Relaxed structures: R-3m Y2C(0001) on Fm-3m Au(111)

9 cells of Y2C(0001) on 13 of Au(111), with [2-1-10] along [3-41]; the film is strained by −3.2% and −3.2% in the plane and +1.8% along its normal. The learned potential PET-MAD placed the film on the substrate, for up to three pairs of terminations. DFT then relaxed up to 6 Å on each side of the interface, with the rest of the substrate held and the rest of the film rigid, and the same atoms of each slab alone.

The interface (65 Au, 18 C and 36 Y atoms), relaxed in r2SCAN+rVV10:
119
Lattice="-2.9074 10.0714 0 -7.2684 -7.5535 0 0 0 34.56" pbc="T T F"
Au -7.267 -5.878 6.684
Au -5.813 -3.36 6.684
Au -7.267 -0.842 6.684
Au -4.359 -0.842 6.684
Au -1.452 -0.842 6.684
Au -8.721 1.676 6.684
Au -5.813 1.676 6.684
Au -2.906 1.676 6.684
Au -7.267 4.194 6.684
Au -4.359 4.194 6.684
Au -1.452 4.194 6.684
Au -5.813 6.711 6.684
Au -2.906 6.711 6.684
Au -5.814 -5.04 9.111
Au -7.268 -2.522 9.111
Au -4.361 -2.522 9.111
Au -8.722 -0.004 9.111
Au -5.814 -0.004 9.111
Au -2.907 -0.004 9.111
Au -7.268 2.514 9.111
Au -4.361 2.514 9.111
Au -1.454 2.514 9.111
Au -5.814 5.032 9.111
Au -2.907 5.032 9.111
Au -4.361 7.549 9.111
Au -2.907 10.067 9.111
Au -7.268 -4.196 11.482
Au -4.361 -4.196 11.482
Au -8.722 -1.679 11.482
Au -5.815 -1.679 11.482
Au -2.907 -1.679 11.482
Au -7.268 0.839 11.482
Au -4.361 0.839 11.482
Au -1.454 0.839 11.482
Au -8.722 3.357 11.482
Au -5.815 3.357 11.482
Au -2.907 3.357 11.482
Au -4.361 5.875 11.482
Au -2.907 8.393 11.482
Au -7.305 -5.949 13.79
Au -5.857 -3.298 13.769
Au -8.683 1.639 13.838
Au -7.182 4.188 13.786
Au -1.509 4.168 13.839
Au -5.79 6.756 13.829
Au -1.451 -0.857 13.914
Au -7.284 -0.849 13.919
Au -4.371 -0.838 13.886
Au -5.794 1.667 13.89
Au -2.915 1.652 13.89
Au -4.353 4.206 13.922
Au -2.897 6.708 13.93
Au -5.817 -5.016 15.945
Au -7.823 -3.029 16.449
Au -5.102 -2.336 16.387
Au -3.159 -0.317 16.445
Au -5.951 0.301 16.44
Au -1.322 1.784 16.394
Au -9.449 2.406 16.431
Au -4.007 2.471 16.448
Au -6.705 3.01 16.391
Au -6.012 5.76 16.445
Au -8.604 -0.28 16.458
Au -3.284 5.096 16.472
Au -4.122 7.867 16.461
Y -5.828 -5.035 18.797
Y -3.37 -2.501 18.816
Y -6.8 -1.641 18.828
Y -1.011 -0.02 18.826
Y -7.764 1.647 18.819
Y -1.984 3.378 18.819
Y -5.307 4.184 18.827
Y -4.373 0.841 18.91
Y -2.916 6.713 18.914
C -7.766 -5.591 20.201
C -5.339 -3.076 20.201
C -7.284 3.637 20.201
C -8.73 -2.235 20.277
C -2.917 -0.562 20.285
C -6.314 0.284 20.285
C -9.707 1.121 20.273
C -3.887 2.799 20.288
C -4.858 6.149 20.275
Y -7.274 -3.641 21.549
Y -9.222 3.085 21.547
Y -6.805 5.592 21.548
Y -4.862 -1.139 21.59
Y -8.245 -0.275 21.61
Y -2.419 1.405 21.592
Y -5.842 2.253 21.592
Y -3.403 4.752 21.612
Y -4.38 8.114 21.61
Y -7.732 -5.424 25.034
Y -5.309 -2.906 25.034
Y -8.701 -2.067 25.034
Y -2.886 -0.388 25.034
Y -6.278 0.451 25.034
Y -9.67 1.29 25.034
Y -3.855 2.969 25.034
Y -7.247 3.808 25.034
Y -4.824 6.326 25.034
C -7.25 -3.468 26.43
C -4.828 -0.95 26.43
C -8.22 -0.111 26.43
C -2.405 1.567 26.43
C -5.797 2.407 26.43
C -9.189 3.246 26.43
C -3.374 4.924 26.43
C -6.766 5.764 26.43
C -4.343 8.282 26.43
Y -5.795 -4.866 27.777
Y -3.372 -2.349 27.777
Y -6.764 -1.509 27.777
Y -0.949 0.169 27.777
Y -4.341 1.009 27.777
Y -7.733 1.848 27.777
Y -1.918 3.526 27.777
Y -5.31 4.366 27.777
Y -2.887 6.884 27.777

The strained slab of R-3m Y2C(0001) alone (18 C and 36 Y atoms), relaxed in r2SCAN+rVV10:
54
Lattice="-2.9074 10.0714 0 -7.2684 -7.5535 0 0 0 22.4" pbc="T T F"
Y -5.867 -5.056 6.844
Y -3.445 -2.538 6.844
Y -6.837 -1.699 6.844
Y -1.022 -0.02 6.844
Y -4.414 0.819 6.844
Y -7.806 1.658 6.844
Y -1.991 3.337 6.844
Y -5.383 4.176 6.844
Y -2.96 6.694 6.844
C -7.805 -5.61 8.134
C -5.382 -3.092 8.134
C -8.774 -2.253 8.134
C -2.959 -0.574 8.134
C -6.351 0.265 8.134
C -9.743 1.105 8.134
C -3.928 2.783 8.134
C -7.32 3.622 8.134
C -4.897 6.14 8.134
Y -7.321 -3.653 9.566
Y -4.898 -1.136 9.567
Y -8.29 -0.296 9.566
Y -2.475 1.382 9.567
Y -5.867 2.222 9.567
Y -9.259 3.061 9.566
Y -3.444 4.739 9.566
Y -6.836 5.579 9.567
Y -4.413 8.096 9.567
Y -7.829 -5.576 12.947
Y -5.406 -3.058 12.947
Y -8.798 -2.219 12.947
Y -2.983 -0.54 12.947
Y -6.375 0.299 12.947
Y -9.767 1.139 12.947
Y -3.953 2.817 12.947
Y -7.344 3.656 12.947
Y -4.922 6.174 12.947
C -7.348 -3.62 14.343
C -4.925 -1.102 14.343
C -8.317 -0.263 14.343
C -2.502 1.415 14.343
C -5.894 2.255 14.343
C -9.286 3.094 14.343
C -3.471 4.773 14.343
C -6.863 5.612 14.343
C -4.44 8.13 14.343
Y -5.892 -5.018 15.69
Y -3.469 -2.5 15.69
Y -6.861 -1.661 15.69
Y -1.046 0.017 15.69
Y -4.438 0.857 15.69
Y -7.83 1.696 15.69
Y -2.015 3.375 15.69
Y -5.407 4.214 15.69
Y -2.985 6.732 15.69
